Relaxed structures: P-3m1 NiTe2(0001) on Fm-3m HgF2(111)

1 cell of NiTe2(0001) on 1 of HgF2(111), with [1-210] along [10-1]; the film is strained by +1.8% and +1.8% in the plane and −2.5% along its normal. The learned potential PET-MAD placed the film on the substrate, for up to three pairs of terminations. DFT then relaxed up to 6 Å on each side of the interface, with the rest of the substrate held and the rest of the film rigid, and the same atoms of each slab alone.

The interface (14 F, 7 Hg, 3 Ni and 6 Te atoms), relaxed in r2SCAN+rVV10:
30
Lattice="3.9174 0 0 -1.9587 3.3925 0 0 0 50.4" pbc="T T F"
F -0.002 2.269 7.276
Hg -0.002 0.006 8.034
F 1.956 1.136 8.835
F 3.914 0 10.474
Hg 1.958 1.13 11.244
F 0 2.262 12.047
F 1.959 1.131 13.647
Hg 0 2.262 14.446
F 0 0 15.246
F 0 2.262 16.845
Hg 0 0 17.645
F 1.959 1.131 18.445
F 0 0 20.044
Hg 1.959 1.131 20.843
F 0 2.262 21.643
F 1.958 1.13 23.251
Hg -0.001 2.262 24.015
F 3.915 0.001 24.85
F -0.002 2.263 26.421
Hg 3.914 0.002 27.191
F 1.951 1.136 28.128
Te 3.909 0.004 30.161
Ni -0.006 2.265 31.427
Te 1.95 1.136 32.683
Te -1.897 3.359 35.393
Ni 0.061 2.228 36.663
Te 2.02 1.097 37.934
Te -1.892 3.356 40.614
Ni 0.07 2.226 41.86
Te 2.026 1.095 43.149

The slab of Fm-3m HgF2(111) alone (14 F and 7 Hg atoms), relaxed in r2SCAN+rVV10:
21
Lattice="3.9174 0 0 -1.9587 3.3925 0 0 0 34.56" pbc="T T F"
F -0.002 2.269 6.913
Hg -0.002 0.006 7.671
F 1.956 1.136 8.472
F 3.914 0 10.111
Hg 1.958 1.13 10.881
F 0 2.262 11.684
F 1.959 1.131 13.284
Hg 0 2.262 14.083
F 0 0 14.883
F 0 2.262 16.482
Hg 0 0 17.282
F 1.959 1.131 18.081
F 0 0 19.681
Hg 1.959 1.131 20.48
F 0 2.262 21.28
F 1.958 1.132 22.871
Hg 0.001 2.261 23.663
F 0.001 0 24.453
F 0.003 2.261 26.072
Hg -1.955 3.391 26.858
F 1.962 1.129 27.615

The strained slab of P-3m1 NiTe2(0001) alone (3 Ni and 6 Te atoms), relaxed in r2SCAN+rVV10:
9
Lattice="3.9174 0 0 -1.9587 3.3925 0 0 0 26.88" pbc="T T F"
Te 3.893 0.008 6.939
Ni -0.022 2.269 8.229
Te 1.93 1.142 9.49
Te 0 0.003 12.172
Ni 0 2.264 13.442
Te 1.959 1.133 14.713
Te 0.005 0 17.392
Ni 0.008 2.262 18.639
Te 1.965 1.131 19.928
